Relaxed structures from a DFT study of these cases:
- Hf on Ga's site with added H near the interface of amorphous Al2O3 on amorphous InGaZnO4
- Hf on Ga's site near the interface of amorphous Al2O3 on amorphous InGaZnO4

They can include metastable forms and reference structures, such as a clean host or a free molecule. Learned potentials proposed many of the starting structures, and made any amorphous part.

A periodic cell (Al52Ga19HHfIn20O158Zn20), relaxed in HSE06:
271
Lattice="11 0 0 0 11 0 0 0 25.6374" pbc="T T T"
Ga 8.376 3.732 0.246
O 0.27 9.899 0.249
O 7.581 9.456 0.253
In 2.614 3.953 0.499
Zn 6.879 0.212 0.641
Zn 3.554 0.534 0.642
O 5.735 7.2 0.749
Ga 5.721 5.301 1.066
O 9.003 5.301 1.129
In 10.959 6.112 1.132
In 3.587 7.493 1.085
In 9.414 9.059 1.056
O 5.825 3.212 1.195
O 1.39 7.694 1.166
O 3.867 5.371 1.352
O 3.088 2.2 1.64
O 9.113 2.658 1.595
Zn 0.022 2.88 1.598
O 3.36 9.818 1.597
O 0.435 0.948 1.732
Zn 1.484 9.645 1.814
O 0.945 4.471 2.202
O 5.834 0.29 2.338
O 9.692 7.535 2.548
O 8.845 10.555 2.494
Ga 5.818 2.105 2.583
O 6.397 5.533 2.873
Zn 8.493 5.783 2.965
Ga 10.406 0.288 3.077
O 4.267 7.686 3.094
Ga 2.851 1.994 3.424
Zn 8.861 2.849 3.475
O 0.453 9.725 3.506
In 4.298 9.856 3.466
O 7.174 2.059 3.843
O 1.091 6.69 3.827
O 4.603 2.654 3.924
Zn 4.957 4.663 3.898
Ga 1.386 4.837 3.979
Ga 10.798 7.985 3.953
O 2.972 0.341 4.149
In 7.391 10.906 4.08
In 6.068 7.315 4.183
O 9.359 4.493 4.285
Zn 2.917 7.104 4.342
O 6.084 9.354 4.333
O 1.66 2.971 4.367
O 10.13 1.437 4.493
O 3.233 5.152 4.637
O 7.946 6.846 4.945
Zn 1.675 10.187 5.013
O 3.003 8.821 5.194
Ga 5.708 2.405 5.504
O 6.23 4.194 5.473
O 8.714 10.068 5.491
Zn 0.141 2.914 5.647
O 10.654 8.149 5.771
O 6.452 0.818 5.897
O 0.852 4.83 5.905
In 8.3 4.968 5.959
O 5.155 6.922 6.048
In 9.758 0.528 6.457
In 2.764 4.069 6.479
In 8.651 8.192 6.485
Zn 0.283 6.486 6.641
O 0.808 10.721 6.689
O 4.25 2.562 6.789
O 9.734 2.611 7.039
Zn 5.634 5.305 7.021
In 3.882 8.23 7.006
O 1.555 2.472 7.219
Zn 2.569 0.744 7.333
O 9.421 6.254 7.308
O 4.138 10.315 7.405
O 1.71 7.586 7.541
In 6.377 10.732 7.604
O 7.072 8.719 7.715
O 7.336 4.534 7.84
Ga 0.748 9.2 7.76
O 3.89 5.199 7.88
O 8.447 0.418 8.104
In 8.098 2.577 8.517
Ga 4.463 2.335 8.629
O 10.104 9.019 8.62
O 6.184 1.802 8.697
In 0.252 2.91 8.823
Zn 8.712 5.466 8.981
O 4.313 8.188 9.127
O 3.325 0.976 9.216
O 1.958 9.604 9.168
Ga 3.929 10.069 9.388
O 0.068 0.972 9.504
Zn 1.955 7.573 9.517
O 9.474 3.765 9.62
In 6.477 8.166 9.618
O 5.848 10.344 9.65
Ga 4.174 5.303 9.686
In 9.406 10.896 9.917
O 1.62 3.924 9.973
O 4.324 3.479 10.068
O 8.268 6.99 10.122
Ga 9.876 7.918 10.148
O 5.631 6.249 10.323
Zn 1.599 0.159 10.357
O 0.305 6.854 10.381
Zn 6.324 1.037 10.569
O 8.198 1.494 10.57
O 2.944 6.366 10.658
Ga 2.828 3.027 11.135
O 9.476 9.345 11.281
O 3.582 9.582 11.402
H 1.023 9.824 11.456
In 1.085 5.273 11.585
Hf 4.348 7.565 11.649
O 2.159 1.445 11.682
O 6.075 8.691 11.717
In 9.168 2.806 11.843
Zn 7.372 6.212 11.896
O 5.329 1.248 12.174
O 10.962 3.614 12.313
O 2.934 4.319 12.412
O 8.109 4.54 12.386
Zn 5.099 10.361 12.44
Ga 1.915 9.261 12.708
O 10.159 1.038 12.828
O 5.556 6.565 12.942
Ga 0.966 1.3 13.053
Ga 9.593 8.923 13.113
O 8.222 7.675 13.228
O 3.183 7.892 13.319
Zn 4.4 4.91 13.433
O 0.363 8.285 13.352
O 0.58 5.613 13.601
Ga 5.974 2.057 13.658
O 7.832 2.201 13.735
Ga 6.531 8.181 13.737
O 1.7 10.73 13.828
O 5.899 3.843 13.943
Al 0.092 4 14.127
Al 7.756 4.119 14.071
O 6.189 10.033 14.065
O 1.051 2.513 14.366
Al 0.57 7.018 14.576
O 9.487 9.939 14.629
In 9.333 1.07 14.812
O 9.437 3.847 14.847
O 7.433 5.593 15.098
O 4.077 5.755 15.247
Al 3.584 7.558 15.192
O 5.346 1.455 15.33
O 5.69 7.642 15.379
O 3.268 9.326 15.512
Al 1.905 10.448 15.549
O 1.962 6.827 15.581
O 10.187 7.245 15.616
Al 6.229 10.916 15.605
O 3.087 3.434 15.86
Al 5.772 5.79 15.867
O 0.687 4.293 16.033
Al 1.44 2.528 16.125
Al 2.439 5.105 16.069
Al 8.617 6.523 16.091
Al 9.84 8.978 16.099
O 7.83 0.38 16.194
O 2.23 0.95 16.341
Al 4.614 2.774 16.416
O 8.191 8.268 16.414
O 0.504 9.678 16.372
O 10.521 1.908 16.457
Al 9.798 3.601 16.683
O 5.714 4.162 16.76
O 5.618 9.831 16.829
Al 6.511 8.256 17.014
Al 3.978 9.356 17.147
O 8.052 2.878 17.24
O 8.954 5.181 17.215
O 3.988 7.625 17.298
O 6.681 6.399 17.417
Al 7.264 4.418 17.62
Al 7.902 1.216 17.758
O 2.488 5.298 17.834
O 4.298 1.95 17.927
O 2.78 10.204 17.977
O 1.549 2.602 18.064
Al 1.021 9.62 18.117
Al 2.654 1.053 18.203
Al 2.797 6.939 18.404
O 10.327 3.533 18.498
O 1.372 7.952 18.534
O 6.496 0.625 18.639
O 10.203 9.126 18.552
Al 10.882 1.817 18.682
Al 1.187 4.337 18.672
O 9.3 0.833 18.767
O 6.785 8.538 18.756
O 0.844 0.244 18.861
O 0.134 5.745 18.98
Al 9.456 5.065 19.247
Al 7.233 6.838 19.192
O 7.474 4.794 19.346
O 8.973 6.86 19.347
Al 10.72 7.459 19.281
Al 5.119 1.575 19.49
Al 6.355 10.08 19.689
Al 9.44 10.3 19.66
O 3.387 0.96 19.95
O 4.678 9.387 19.884
O 3.489 6.768 20.003
O 1.948 4.239 20.349
O 5.949 2.932 20.427
O 5.982 6.465 20.398
O 0.457 1.948 20.471
O 7.943 10.077 20.507
Al 0.933 0.217 20.746
Al 6.164 4.72 20.815
O 5.715 0.483 20.924
Al 4.892 7.853 20.855
O 2.039 9.78 20.872
Al 3.723 10.475 20.929
O 9.748 4.698 20.971
O 0.12 7.525 21.005
Al 2.961 5.51 21.096
O 10.39 10.417 21.102
Al 1.329 3.023 21.49
Al 6.585 1.835 21.75
O 4.39 4.643 21.716
Al 0.037 5.81 21.792
Al 1.674 8.171 21.8
O 6.192 8.67 21.867
O 3.563 8.201 22.088
O 1.79 6.273 22.16
Al 7.609 9.578 22.165
O 8.248 2.339 22.278
O 7.193 4.871 22.338
O 2.706 2.462 22.529
Al 8.888 4.196 22.457
O 0.995 0.469 22.553
O 0.448 3.987 22.635
O 3.9 10.937 22.734
Al 4.149 3.39 22.939
Al 10.613 10.215 22.88
O 9.091 9.06 23.002
O 5.625 2.426 23.131
O 9.798 5.992 23.064
O 7.131 0.092 23.151
Al 2.485 0.84 23.296
O 0.781 8.857 23.3
Al 4.165 7.941 23.689
Al 5.386 10.819 23.712
Al 8.457 1.366 23.779
Al 6.602 5.771 23.752
O 5.058 6.479 23.779
Al 9.288 7.466 23.783
O 9.954 0.463 24.175
O 9.324 3.682 24.224
Al 0.103 3.908 24.321
O 7.614 7.15 24.275
O 5.31 9.174 24.393
O 4.08 3.487 24.702
O 2.827 8.03 24.814
O 2.142 0.511 24.953
Al 5.734 2.66 25.034
Al 1.05 8.384 25.029
O 6.707 4.595 25.131
O 5.198 0.826 25.196
O 7.507 1.942 25.183
O 1.027 5.091 25.236
O 10.287 7.647 25.248
Al 6.543 8.205 25.226
O 0.56 2.537 25.322
Al 0.423 0.724 25.47

A periodic cell (Al52Ga20In20O158Zn20), relaxed in r2SCAN:
270
Lattice="11 0 0 0 11 0 0 0 25.6374" pbc="T T T"
O 7.576 9.47 0.248
O 0.272 9.888 0.24
Ga 8.268 3.737 0.27
Zn 6.915 0.271 0.486
In 2.548 3.911 0.498
Zn 3.593 0.504 0.575
O 5.652 7.227 0.733
O 8.916 5.318 1.045
Ga 5.667 5.298 1.058
In 10.908 6.094 1.111
In 9.41 9.052 1.114
O 5.856 3.23 1.157
In 3.498 7.471 1.188
O 1.342 7.686 1.152
O 3.814 5.357 1.352
O 9.03 2.617 1.542
O 3.376 9.741 1.459
O 3.096 2.137 1.58
Zn 10.938 2.83 1.638
O 0.425 0.92 1.735
Zn 1.508 9.627 1.832
O 5.699 0.339 2.024
O 0.87 4.431 2.171
Ga 5.814 2.078 2.537
O 9.739 7.452 2.537
O 8.913 10.395 2.696
O 6.327 5.581 2.854
Zn 8.412 5.818 2.903
Ga 10.489 0.215 3.146
In 4.571 9.962 3.184
O 4.143 7.827 3.321
Ga 2.89 1.842 3.362
Zn 8.794 2.803 3.446
O 0.577 9.667 3.571
O 7.111 1.93 3.844
O 1.25 6.687 3.814
O 4.597 2.577 3.875
Zn 4.935 4.639 3.915
Ga 1.331 4.804 3.94
Ga 10.876 7.891 3.956
O 3.07 0.144 4.069
O 9.152 4.514 4.173
In 6.037 7.388 4.211
O 1.671 2.807 4.271
O 9.964 1.438 4.375
O 6.213 9.5 4.364
In 7.753 10.967 4.528
O 3.174 5.068 4.58
Zn 2.963 7.063 4.815
O 7.887 6.944 4.96
Zn 1.868 10.012 5.091
Ga 5.753 2.321 5.51
O 6.07 4.171 5.483
Zn 0.023 2.549 5.604
O 0.651 4.558 5.734
O 10.649 7.935 5.741
In 8.1 4.993 5.858
O 5.047 6.787 6.025
O 8.898 10.118 6.024
In 2.723 3.647 6.112
O 2.726 8.546 6.068
O 6.823 1.01 6.201
O 4.182 2.135 6.587
Zn 0.039 6.176 6.568
In 8.678 8.165 6.666
O 1.083 10.474 6.836
O 1.48 2.229 7.053
Zn 2.767 0.665 7.207
O 9.787 2.171 7.198
In 4.598 8.401 7.19
Zn 5.554 5.263 7.263
O 9.198 6.208 7.306
In 10.107 0.006 7.501
O 4.402 10.436 7.546
Ga 1.187 8.707 7.629
O 7.38 4.297 7.704
O 1.429 6.866 7.724
O 3.804 4.423 7.785
O 6.82 8.743 7.828
In 6.508 10.901 7.935
O 10.301 8.874 8.367
In 8.112 2.519 8.512
Ga 4.326 2.679 8.523
O 6.05 2.003 8.744
In 0.232 2.799 8.671
Zn 2.23 5.449 8.657
O 8.427 0.288 8.772
Zn 8.303 5.583 8.953
O 3.282 1.146 9.142
O 6.058 6.146 9.062
O 4.335 8.412 9.35
O 2.019 9.44 9.275
O 10.996 0.834 9.518
O 9.535 3.91 9.494
Ga 4.043 10.332 9.515
O 1.583 3.931 9.653
In 6.398 8.179 9.943
O 5.859 10.596 10.034
O 3.183 6.16 10.139
Ga 10.102 8.09 10.062
Zn 1.761 0.362 10.226
O 8.438 7.15 10.22
O 4.421 3.556 10.29
Ga 4.872 5.436 10.286
Ga 2.603 7.919 10.277
O 0.641 7.214 10.514
Zn 6.073 1.768 10.674
In 9.321 0.347 10.757
O 8.045 2.011 10.778
Ga 2.672 3.408 11.063
O 9.784 9.433 11.41
O 3.388 10.35 11.436
O 1.883 1.823 11.541
In 9.434 3.413 11.553
O 5.664 5.972 11.841
Zn 7.608 6.415 12.006
O 6.037 8.7 11.979
Zn 5.364 10.53 12.139
In 1.274 6.149 12.22
O 2.711 7.803 12.165
O 5.26 1.48 12.34
O 10.962 4.459 12.44
O 2.769 4.614 12.416
O 8.12 4.658 12.463
O 10.105 1.344 12.608
Ga 2.647 9.454 12.897
Ga 0.95 1.375 13.01
Zn 4.428 5.178 13.082
Ga 9.759 8.817 13.199
O 8.248 7.746 13.334
O 0.302 7.862 13.509
Ga 6.627 8.538 13.742
O 1.515 10.74 13.69
Ga 5.908 2.253 13.811
O 7.738 2.35 14.009
O 5.813 4.116 14.089
Al 7.889 4.168 14.116
O 6.315 10.321 14.075
Al 0.132 4.17 14.185
O 0.941 2.613 14.319
O 1.198 5.572 14.432
O 9.565 9.985 14.627
O 3.199 9.188 14.74
In 9.239 1.09 14.785
O 9.526 3.972 14.889
O 7.502 5.618 15.109
O 3.991 5.871 15.059
Al 0.655 7.162 15.09
O 5.686 7.633 15.183
O 5.299 1.561 15.433
Al 5.736 5.474 15.432
Al 1.979 10.393 15.441
Al 3.796 7.65 15.521
Al 6.188 0.019 15.674
O 3.011 3.456 15.782
Al 2.385 5.145 15.903
O 10.166 7.274 15.972
Al 1.367 2.505 16.094
O 2.109 7.125 16.078
O 2.212 0.951 16.176
Al 9.758 9.065 16.239
O 0.577 9.578 16.221
O 7.823 0.351 16.26
Al 8.511 6.579 16.267
O 8.078 8.378 16.305
O 10.46 1.867 16.397
Al 4.507 2.84 16.444
O 0.615 4.202 16.406
Al 9.78 3.582 16.715
O 5.494 9.812 16.741
O 5.62 4.227 16.758
Al 6.429 8.221 16.914
O 7.965 2.883 17.238
O 8.927 5.139 17.264
O 4.146 7.736 17.349
O 6.807 6.442 17.38
Al 7.198 4.455 17.599
O 2.776 10.153 17.607
O 2.568 5.24 17.729
Al 7.859 1.226 17.791
O 4.239 1.963 17.92
Al 4.267 9.396 17.918
O 1.517 2.497 18.027
Al 1.026 9.598 17.955
Al 2.615 1.023 18.092
Al 2.71 6.922 18.187
O 10.116 9.155 18.306
Al 1.126 4.326 18.403
O 10.273 3.47 18.534
O 6.441 0.566 18.642
O 1.356 8.007 18.56
O 9.299 0.842 18.748
Al 10.878 1.789 18.689
O 6.679 8.56 18.703
O 0.862 0.165 18.78
O 0.104 5.761 18.802
Al 9.438 5.06 19.166
Al 7.199 6.854 19.161
Al 10.7 7.442 19.197
O 7.42 4.795 19.338
O 8.944 6.899 19.299
Al 5.081 1.554 19.461
Al 9.464 10.293 19.575
O 4.535 9.397 19.676
O 3.31 0.881 19.847
Al 6.368 10.013 19.811
O 3.423 6.79 19.85
O 1.85 4.237 20.204
O 0.45 1.869 20.441
O 5.955 2.847 20.416
O 5.932 6.448 20.355
O 7.998 10.173 20.48
Al 0.973 0.154 20.687
Al 4.8 7.785 20.735
Al 6.131 4.67 20.759
O 2.082 9.74 20.837
O 5.553 0.409 20.881
O 9.744 4.751 20.902
Al 2.903 5.485 20.916
O 0.086 7.502 20.936
Al 3.734 10.51 20.936
O 10.448 10.299 21.004
Al 1.291 3.037 21.387
O 6.17 8.83 21.464
O 4.33 4.621 21.574
Al 1.657 8.151 21.737
Al 6.572 1.723 21.791
Al 0.018 5.812 21.758
O 3.59 8.181 22.029
O 1.79 6.254 22.065
Al 7.591 9.632 22.117
O 8.255 2.361 22.201
O 7.176 4.886 22.276
O 2.667 2.47 22.447
Al 8.863 4.219 22.355
O 0.98 0.421 22.5
O 0.408 3.963 22.583
O 3.833 10.931 22.72
Al 10.6 10.205 22.827
Al 4.098 3.432 22.877
O 6.981 0.119 22.983
O 9.046 9.071 22.968
O 5.598 2.506 23.072
O 9.764 5.961 23.057
Al 2.437 0.869 23.267
O 0.747 8.816 23.256
Al 6.572 5.763 23.696
O 5.008 6.412 23.665
Al 4.107 7.867 23.669
Al 5.329 10.792 23.662
Al 8.704 1.725 23.815
Al 9.252 7.466 23.766
O 9.982 0.515 24.147
O 9.304 3.544 24.165
O 7.555 7.17 24.22
Al 0.099 3.896 24.288
O 5.334 9.112 24.25
O 4.016 3.501 24.656
O 2.793 7.981 24.797
O 2.128 0.524 24.924
Al 5.685 2.681 24.96
Al 1.026 8.369 25.01
O 5.167 0.848 25.076
O 7.479 1.966 25.103
O 6.663 4.606 25.072
O 0.984 5.11 25.188
O 10.241 7.653 25.23
Al 6.523 8.222 25.233
O 0.551 2.546 25.334
Al 0.432 0.711 25.485
